Relaxed surfaces of CaVO3 (Pnma)

Miller indices refer to the conventional cell with roughly a = 5.3 Å, b = 7.5 Å, c = 5.3 Å. A slab's termination, or an adsorbate's site, needn't be the most stable one. Unless it was free, the lattice is the bulk crystal's, which may come from another functional.

A (120) slab (16 Ca, 48 O and 16 V atoms, net moment 16 μB), relaxed in r2SCAN:
80
Lattice="5.3013 0 0 0 13.0738 0 0 0 27.1134" pbc="T T F"
O 4.905 5.726 7.077
O 0.077 12.13 7.075
O 2.267 3.317 8.119
Ca 5.267 10.026 8.054
Ca 5.293 3.608 8.189
O 1.276 7.892 8.166
V 0.108 0.125 8.347
V 0.033 6.714 8.338
O 4.355 1.498 8.433
O 3.021 10.061 8.385
O 1.704 0.636 8.741
O 4.013 7.555 9.09
V 2.654 2.324 9.45
O 0.473 5.516 9.528
V 2.557 8.9 9.633
O 4.979 12.204 9.71
Ca 2.729 5.605 9.942
Ca 2.689 11.901 9.896
O 0.975 9.896 10.099
O 3.848 3.628 10.219
O 1.138 2.939 10.462
O 3.683 9.829 10.908
O 2.189 7.604 11.036
O 3.004 1.129 11.104
V 0.037 4.393 11.206
Ca 5.288 1.13 11.39
Ca 5.185 7.928 11.427
V 5.291 10.924 11.379
O 4.177 5.849 11.819
O 1.473 12.055 11.794
O 1.552 5.137 12.057
O 4.146 12.017 12.307
Ca 2.624 3.128 12.575
O 4.927 3.308 12.747
V 2.609 6.651 12.73
V 2.66 0.063 12.765
O 0.403 9.795 12.786
Ca 2.674 10.067 13.028
O 1.211 1.209 13.34
O 3.764 8.033 13.479
O 1.113 7.369 13.635
O 3.861 1.119 13.773
Ca 0.024 5.335 14.085
V 0.009 2.266 14.349
O 3.054 5.607 14.328
V 5.259 8.751 14.384
O 2.276 12.094 14.366
Ca 5.275 12.274 14.539
O 1.496 3.385 14.807
O 4.203 10.265 15.057
O 4.123 3.347 15.32
O 1.526 9.553 15.294
Ca 2.637 1.198 15.724
V 2.64 4.478 15.734
Ca 2.534 7.474 15.686
V 2.687 11.009 15.907
O 0.353 1.2 16.009
O 4.84 7.798 16.077
O 1.033 5.573 16.205
O 3.788 12.463 16.652
O 1.197 11.774 16.895
O 3.626 5.506 17.015
Ca 0.039 3.501 17.218
Ca 0.078 9.797 17.172
O 2.328 3.198 17.404
V 5.208 6.502 17.481
O 3.123 9.886 17.585
V 0.003 0.004 17.664
O 1.363 7.847 18.023
O 4.354 1.692 18.372
O 1.704 0.83 18.68
O 0.371 5.341 18.728
V 2.759 2.203 18.766
V 2.684 8.688 18.776
O 3.926 7.51 18.947
Ca 2.643 11.794 18.924
O 4.917 12.085 18.994
Ca 2.617 5.376 19.059
O 2.728 3.272 20.038
O 2.255 9.676 20.036

A (110) slab (12 Ca, 36 O and 12 V atoms, net moment 12 μB), relaxed in r2SCAN:
60
Lattice="5.3013 0 0 0 9.2202 0 0 0 28.4017" pbc="T T F"
O 2.453 7.177 7.385
Ca 0.271 7.68 7.442
O 5.226 0.731 7.484
O 4.523 5.655 7.969
V 3.048 6.155 8.622
V 0.073 1.547 8.944
O 2.262 4.763 9.306
O 1.698 1.95 9.381
O 4.321 2.833 9.392
O 0.98 7.407 9.535
Ca 0.097 4.831 9.973
O 3.675 7.007 10.042
O 4.943 0.362 10.131
Ca 2.667 9.153 10.092
V 2.688 3.194 10.686
V 0.062 7.75 11.016
O 1.156 3.548 11.747
O 3.804 4.279 11.799
O 3.022 1.588 11.894
O 0.431 6.154 11.884
O 1.441 8.619 11.913
Ca 0.007 1.549 12.188
Ca 2.737 6.31 12.334
O 4.1 8.293 12.28
V 0.034 4.69 13.014
V 2.707 0.084 13.131
Ca 2.643 3.101 13.882
O 1.334 1.046 14.059
O 4.978 3.174 14.069
O 1.591 5.128 14.151
O 3.985 0.702 14.342
O 4.242 5.841 14.251
O 2.328 7.795 14.333
Ca 5.293 7.867 14.519
V 0.056 1.665 15.27
V 2.685 6.278 15.388
O 1.449 2.675 16.122
Ca 0.087 4.658 16.068
Ca 2.658 0.199 16.214
O 0.371 0.16 16.508
O 4.092 2.349 16.489
O 3.082 4.815 16.517
O 1.154 6.69 16.602
O 3.807 7.42 16.654
V 2.713 3.218 17.386
V 0.037 7.775 17.715
O 2.292 1.386 18.271
Ca 0.016 1.816 18.31
O 1.025 3.961 18.359
Ca 2.747 6.138 18.429
O 3.63 3.562 18.867
O 1.67 8.135 19.01
O 4.348 9.018 19.021
O 4.913 6.206 19.095
V 2.724 0.201 19.457
V 0.397 4.814 19.78
O 1.872 5.314 20.432
O 2.575 1.018 20.918
Ca 2.922 3.288 20.959
O 5.104 3.792 21.017

A (100) slab (8 Ca, 24 O and 8 V atoms, net moment 8 μB), relaxed in r2SCAN:
40
Lattice="5.3013 0 0 0 7.5083 0 0 0 25.3477" pbc="T T F"
O 4.127 3.776 7.579
O 4.127 7.486 7.579
Ca 2.904 1.877 8.406
O 0.301 5.631 8.732
Ca 2.716 5.631 8.71
V 5.226 3.806 8.865
V 5.226 7.457 8.865
O 5.1 1.877 9.081
O 1.725 0.147 9.31
O 1.725 3.607 9.31
O 4.199 4.036 10.297
O 4.199 7.227 10.297
O 2.744 1.877 11.244
O 2.213 5.631 11.209
V 2.5 3.773 11.254
V 2.5 7.489 11.254
Ca 5.073 1.877 11.408
Ca 5.127 5.631 11.708
O 0.94 0.179 12.403
O 0.94 3.576 12.403
O 3.591 3.933 12.945
O 3.591 7.33 12.945
Ca 2.477 1.877 13.64
Ca 2.423 5.631 13.939
V 5.151 0.019 14.094
O 4.863 1.877 14.139
V 5.151 3.735 14.094
O 0.093 5.631 14.104
O 1.549 0.281 15.051
O 1.549 3.473 15.051
O 4.376 3.901 16.038
O 4.376 7.361 16.038
O 2.45 5.631 16.267
V 2.575 0.051 16.483
V 2.575 3.703 16.483
Ca 0.066 1.877 16.637
O 2.952 1.877 16.616
Ca 0.253 5.631 16.942
O 1.476 0.022 17.769
O 1.476 3.732 17.769

A (121) slab (16 Ca, 48 O and 16 V atoms, net moment 16 μB), relaxed in r2SCAN:
80
Lattice="7.5327 0 0 -0.0708 10.6353 0 0 0 25.3741" pbc="T T F"
O 5.553 2.908 7.716
O 1.747 5.164 7.652
O 5.762 8.189 7.746
O 1.75 10.484 7.652
O 3.867 6.525 8.366
Ca 3.751 4.136 8.564
V 1.813 1.145 8.743
O 3.852 1.065 8.713
O 0.036 1.665 8.735
Ca 7.488 4.044 8.691
Ca 3.843 9.388 8.706
V 5.588 1.578 8.79
V 1.905 6.466 8.756
V 5.576 6.874 8.822
Ca 0.078 9.211 8.767
O 7.471 6.631 8.957
O 2.051 8.211 9.514
O 2.192 2.884 9.686
O 5.513 5.053 9.69
O 5.857 10.391 9.651
O 1.67 0.235 10.298
O 5.492 2.422 10.35
O 2.113 5.584 10.312
O 5.319 7.758 10.275
O 0.077 3.97 11.031
Ca 3.616 1.382 11.293
Ca 7.477 1.458 11.255
V 1.927 3.917 11.345
O 0.009 8.917 11.283
V 1.862 9.228 11.327
O 3.714 9.644 11.296
V 5.702 4.059 11.389
Ca 0.176 6.565 11.432
V 5.643 9.393 11.352
Ca 3.852 6.504 11.566
O 3.758 4.011 11.686
O 5.985 0.18 12.449
O 1.714 2.368 12.439
O 5.864 5.568 12.412
O 2.125 7.692 12.456
O 5.889 2.899 12.935
O 1.619 5.086 12.925
O 5.408 8.209 12.918
O 1.669 10.334 12.962
O 3.846 1.255 13.689
Ca 3.68 9.398 13.808
Ca 7.357 9.337 13.942
V 1.902 1.208 13.985
V 5.676 1.35 14.029
V 1.89 6.509 14.022
V 5.67 6.674 14.047
Ca 0.127 3.808 14.12
Ca 3.987 3.884 14.081
O 3.818 6.258 14.078
O -0.009 6.985 14.091
O -0.007 1.296 14.343
O 2.112 2.844 15.024
O 5.934 5.032 15.076
O 2.213 8.144 15.099
O 5.419 10.318 15.062
O 2.09 0.214 15.685
O 5.412 2.382 15.688
O 1.676 5.511 15.723
O 5.482 7.691 15.86
O 0.062 9.271 16.417
O 0.034 3.602 16.64
V 2.015 3.688 16.585
V 5.791 4.122 16.631
Ca 7.455 6.691 16.608
V 1.956 9.028 16.552
V 5.627 9.436 16.618
Ca 0.116 1.222 16.683
O 3.751 4.202 16.661
Ca 3.69 6.514 16.668
Ca 3.852 1.131 16.811
O 3.666 9.376 17.008
O 1.771 7.713 17.628
O 5.856 0.103 17.722
O 2.05 2.359 17.658
O 5.783 5.418 17.723
